Relaxed structures: I4/mcm CoSn2(110) on R-3c LaAlO3(10-11)

2 cells of CoSn2(110) on 2 of LaAlO3(10-11), with [001] along [1-210]; the film is strained by +3.9% and −1.2% in the plane and −0.4% along its normal. The learned potential PET-MAD placed the film on the substrate, for up to three pairs of terminations. DFT then relaxed up to 6 Å on each side of the interface, with the rest of the substrate held and the rest of the film rigid, and the same atoms of each slab alone.

The interface (18 Al, 12 Co, 18 La, 54 O and 24 Sn atoms), relaxed in r2SCAN+rVV10:
126
Lattice="-2.6799 4.6299 0 -7.9989 -4.6299 0 0 0 48" pbc="T T F"
O -4.753 -2.666 7.157
La -2.863 -1.477 7.421
O -4.018 0.647 7.621
O -3.156 3.271 7.756
Al -2.894 1.679 8.627
Al -7.982 1.533 8.706
O -2.518 -0.115 9.495
O -7.948 -0.041 9.465
O -6.639 -2.395 9.617
O -1.377 2.182 9.566
O -6.629 2.299 9.622
La -2.737 4.594 9.584
La -5.338 0.006 9.66
O -4.038 2.103 9.945
Al -8.045 -1.563 10.561
Al -2.682 -1.536 10.759
O -9.414 -0.734 11.652
O -4.087 -0.658 11.662
O -6.748 -0.712 11.763
O -1.42 -0.69 11.846
La -8.067 1.508 11.841
La -2.639 1.53 11.829
O -8.031 -3.025 11.874
O -5.5 1.631 11.963
Al -5.37 -0.004 12.884
Al -2.696 4.61 12.873
O -5.355 -1.641 13.854
O -2.695 2.989 13.854
La -8.024 -1.554 13.977
La -2.685 -1.554 13.977
O -9.289 0.631 13.977
O -3.95 0.631 13.977
O -6.619 0.718 14.099
O -1.28 0.718 14.099
Al -5.35 -3.096 15.068
Al -2.69 1.534 15.068
O -6.76 -2.28 16.037
O -4.1 2.349 16.037
O -4.09 -2.194 16.16
La -5.355 -0.009 16.16
La -0.015 -0.009 16.16
O -1.431 2.436 16.16
O -8.024 0.078 16.283
O -2.685 0.078 16.283
Al -8.019 -1.551 17.252
Al -2.68 -1.551 17.252
O -8.014 -3.18 18.22
O -5.355 1.449 18.22
La -5.345 -3.094 18.343
O -6.609 -0.909 18.343
La -2.685 1.536 18.343
O -3.95 3.721 18.343
O -9.279 -0.822 18.466
O -3.939 -0.822 18.466
Al -5.35 -0.006 19.435
Al -0.01 -0.006 19.435
O -6.76 0.81 20.404
O -1.42 0.81 20.404
O -6.75 -3.733 20.526
La -8.014 -1.548 20.526
La -2.675 -1.548 20.526
O -4.09 0.897 20.526
O -5.345 -1.461 20.649
O -2.685 3.169 20.649
Al -8.009 1.524 21.649
Al -2.673 1.529 21.635
O -7.951 -0.139 22.508
O -2.667 -0.112 22.577
La -5.339 0.02 22.642
La -0.033 -0.002 22.662
O -1.255 2.153 22.71
O -6.593 2.179 22.753
O -6.591 -2.419 22.912
O -3.933 2.245 22.895
Al -8.016 -1.529 23.795
Al -2.64 -1.522 23.925
O -9.426 -0.658 24.566
O -4.065 -0.654 24.764
O -6.789 -0.571 24.852
O -1.351 -0.534 24.893
La -2.633 1.585 24.909
La -5.367 -3.007 24.99
O -8.118 -2.925 25.185
O -5.359 1.664 25.176
Al -5.356 0.018 25.729
Al -10.498 -0.056 25.862
O -9.101 0.681 26.826
O -2.463 3.003 26.855
O -5.597 -0.94 27.131
La -7.976 -1.448 27.32
Sn -2.907 3.008 29.026
Sn -5.087 -1.366 29.167
Co -6.539 -3.661 30.026
Co -8.057 -1.461 30.01
Co -2.611 -1.444 30.055
Co -3.966 0.836 30.09
Sn -1.275 0.864 30.309
Sn -6.612 0.838 30.388
Sn -6.627 -2.201 32.125
Sn -9.342 -0.645 32.101
Sn -3.957 2.415 32.144
Sn -3.934 -0.679 32.167
Sn -6.644 0.866 33.48
Sn -1.275 0.881 33.486
Co -6.621 -3.756 34.306
Co -7.96 -1.441 34.305
Co -2.621 -1.441 34.305
Co -3.962 0.875 34.306
Sn -5.29 -1.439 35.041
Sn -2.631 3.191 35.041
Sn -7.975 -2.994 36.505
Sn -7.943 0.115 36.506
Sn -2.603 0.115 36.506
Sn -5.315 1.636 36.505
Sn -5.292 -1.44 38.012
Sn -2.632 3.19 38.012
Co -6.618 -3.754 38.634
Co -7.962 -1.442 38.635
Co -2.623 -1.442 38.635
Co -3.958 0.876 38.634
Sn -6.628 0.876 39.557
Sn -1.289 0.876 39.557
Sn -6.649 -2.225 40.921
Sn -9.266 -0.652 40.916
Sn -3.926 -0.652 40.916
Sn -3.989 2.405 40.921

The strained slab of I4/mcm CoSn2(110) alone (12 Co and 24 Sn atoms), relaxed in r2SCAN+rVV10:
36
Lattice="-2.6799 4.6299 0 -7.9989 -4.6299 0 0 0 25.6" pbc="T T F"
Sn -5.279 -1.44 6.883
Sn -2.62 3.19 6.883
Co -6.609 -3.756 7.847
Co -7.947 -1.441 7.847
Co -2.608 -1.441 7.847
Co -3.95 0.874 7.847
Sn -6.619 0.875 8.166
Sn -1.28 0.875 8.166
Sn -6.606 -2.208 9.897
Sn -9.29 -0.671 9.897
Sn -3.951 -0.671 9.897
Sn -3.946 2.421 9.897
Sn -6.618 0.876 11.232
Sn -1.279 0.876 11.232
Co -6.609 -3.755 12.073
Co -7.948 -1.44 12.071
Co -2.608 -1.44 12.071
Co -3.949 0.875 12.073
Sn -5.278 -1.438 12.807
Sn -2.618 3.192 12.807
Sn -7.962 -2.993 14.272
Sn -7.93 0.115 14.272
Sn -2.591 0.115 14.272
Sn -5.303 1.637 14.272
Sn -5.279 -1.439 15.778
Sn -2.62 3.191 15.778
Co -6.606 -3.753 16.401
Co -7.95 -1.441 16.401
Co -2.61 -1.441 16.401
Co -3.946 0.877 16.401
Sn -6.616 0.877 17.323
Sn -1.276 0.877 17.323
Sn -6.636 -2.224 18.687
Sn -9.253 -0.651 18.682
Sn -3.914 -0.651 18.682
Sn -3.977 2.406 18.687

The strained slab of I4/mcm CoSn2(110) alone (12 Co and 24 Sn atoms), relaxed in r2SCAN+rVV10:
36
Lattice="-2.6799 4.6299 0 -7.9989 -4.6299 0 0 0 26.88" pbc="T T F"
Sn -1.048 0.444 6.665
Sn -3.28 2.243 7.487
Sn -5.76 0.805 7.707
Sn -7.066 -3.041 8.275
Co -1.744 1.465 9.308
Co -3.189 3.961 9.309
Co -5.984 -0.97 9.374
Co -7.412 1.495 9.374
Sn -3.278 -0.849 9.518
Sn -8.586 -0.83 9.758
Sn -5.866 0.745 11.326
Sn -3.284 2.24 11.269
Sn -0.55 0.732 11.449
Sn -5.937 -2.387 11.502
Sn -8.583 -0.827 12.835
Sn -3.243 -0.827 12.835
Co -5.911 -0.827 13.572
Co -7.25 1.489 13.574
Co -1.911 1.489 13.574
Co -3.251 3.802 13.572
Sn -7.242 -3.142 14.309
Sn -4.583 1.488 14.309
Sn -4.533 -1.575 15.723
Sn -7.294 -0.082 15.747
Sn -1.955 -0.082 15.747
Sn -1.874 3.055 15.723
Sn -7.208 -3.122 17.52
Sn -4.549 1.508 17.52
Co -5.911 -0.815 17.756
Co -7.238 1.48 17.759
Co -1.898 1.48 17.759
Co -3.251 3.815 17.756
Sn -9.31 -1.249 19.283
Sn -3.971 -1.249 19.283
Sn -6.845 0.176 19.975
Sn -1.506 0.176 19.975

The interface (18 Al, 12 Co, 18 La, 54 O and 24 Sn atoms), relaxed in r2SCAN+rVV10:
126
Lattice="-2.6799 4.6299 0 -7.9989 -4.6299 0 0 0 48" pbc="T T F"
O -4.789 -2.456 6.902
La -5.359 2.953 7.136
O -4.066 1.019 7.244
O -1.353 0.257 7.396
Al -2.611 1.28 8.275
Al -5.303 -3.054 8.406
O -8.142 -0.026 9.108
O -6.57 -2.244 9.333
La -0.034 -0.005 9.284
O -1.362 2.174 9.289
O -3.908 2.468 9.346
O -2.909 -0.06 9.432
La -5.304 -0.007 9.374
O -6.543 2.113 9.351
Al -8.044 -1.533 10.258
Al -5.334 3.061 10.451
O -9.399 -0.793 11.398
O -6.765 -0.633 11.438
O -7.96 -3.048 11.525
O -4.108 -0.907 11.465
O -1.423 -0.66 11.53
La -8.059 1.513 11.54
O -5.233 1.535 11.548
La -2.653 1.562 11.476
Al -5.338 -0.035 12.577
Al -2.69 4.606 12.565
O -5.355 -1.641 13.543
O -2.695 2.989 13.543
La -8.024 -1.554 13.666
La -2.685 -1.554 13.666
O -9.289 0.631 13.666
O -3.95 0.631 13.666
O -6.619 0.718 13.789
O -1.28 0.718 13.789
Al -5.35 -3.096 14.758
Al -2.69 1.534 14.758
O -6.76 -2.28 15.727
O -4.1 2.349 15.727
O -4.09 -2.194 15.849
La -5.355 -0.009 15.849
La -0.015 -0.009 15.849
O -1.431 2.436 15.849
O -8.024 0.078 15.972
O -2.685 0.078 15.972
Al -8.019 -1.551 16.941
Al -2.68 -1.551 16.941
O -8.014 -3.18 17.91
O -5.355 1.449 17.91
La -5.345 -3.094 18.033
O -6.609 -0.909 18.033
La -2.685 1.536 18.033
O -3.95 3.721 18.033
O -9.279 -0.822 18.155
O -3.939 -0.822 18.155
Al -5.35 -0.006 19.124
Al -0.01 -0.006 19.124
O -6.76 0.81 20.093
O -1.42 0.81 20.093
O -6.75 -3.733 20.216
La -8.014 -1.548 20.216
La -2.675 -1.548 20.216
O -4.09 0.897 20.216
O -5.345 -1.461 20.339
O -2.685 3.169 20.339
Al -5.354 -3.066 21.321
Al -2.681 1.552 21.32
O -2.702 -0.067 22.328
La -5.308 0.021 22.341
O -9.28 -2.408 22.357
O -6.582 -2.2 22.447
O -8.12 -0.004 22.39
O -6.582 2.178 22.41
La -2.731 4.599 22.418
O -3.953 2.278 22.518
Al -8.03 -1.558 23.463
Al -5.313 3.063 23.605
O -7.889 -3.101 24.437
La -5.378 -3.093 24.547
O -4.087 -0.81 24.527
O -9.436 -0.973 24.637
O -6.803 -0.669 24.632
O -1.321 -0.651 24.551
La -2.636 1.532 24.644
O -5.287 1.557 24.772
Al -5.353 -0.038 25.455
Al -7.987 -4.486 25.636
O -9.134 0.852 26.462
O -1.252 1.116 26.61
La -7.963 -1.544 26.783
O -5.717 -0.68 27.004
Sn -3.13 3.195 28.132
Sn -2.492 0.48 28.64
Sn -4.947 -0.851 28.953
Sn -9.078 -0.105 29.622
Co -0.984 -0.248 30.51
Co -2.396 2.175 30.533
Co -5.216 -2.674 30.596
Co -6.681 -0.198 30.585
Sn -5.194 2.044 30.84
Sn -7.828 -2.523 31.03
Sn -2.537 0.497 32.5
Sn -5.138 -0.976 32.559
Sn -7.881 0.526 32.739
Sn -2.493 3.622 32.666
Sn -7.834 -2.551 34.069
Sn -5.174 2.079 34.069
Co -5.162 -2.552 34.806
Co -6.502 -0.236 34.808
Co -1.162 -0.236 34.808
Co -2.503 2.078 34.806
Sn -9.174 -0.237 35.542
Sn -3.834 -0.237 35.542
Sn -6.546 -1.807 36.98
Sn -6.465 1.33 36.956
Sn -1.125 1.33 36.956
Sn -3.886 2.823 36.98
Sn -9.139 -0.217 38.754
Sn -3.8 -0.217 38.754
Co -5.162 -2.539 38.989
Co -6.489 -0.244 38.992
Co -1.15 -0.244 38.992
Co -2.503 2.091 38.989
Sn -8.562 -2.974 40.516
Sn -5.902 1.656 40.516
Sn -6.097 -1.549 41.209
Sn -3.437 3.081 41.209
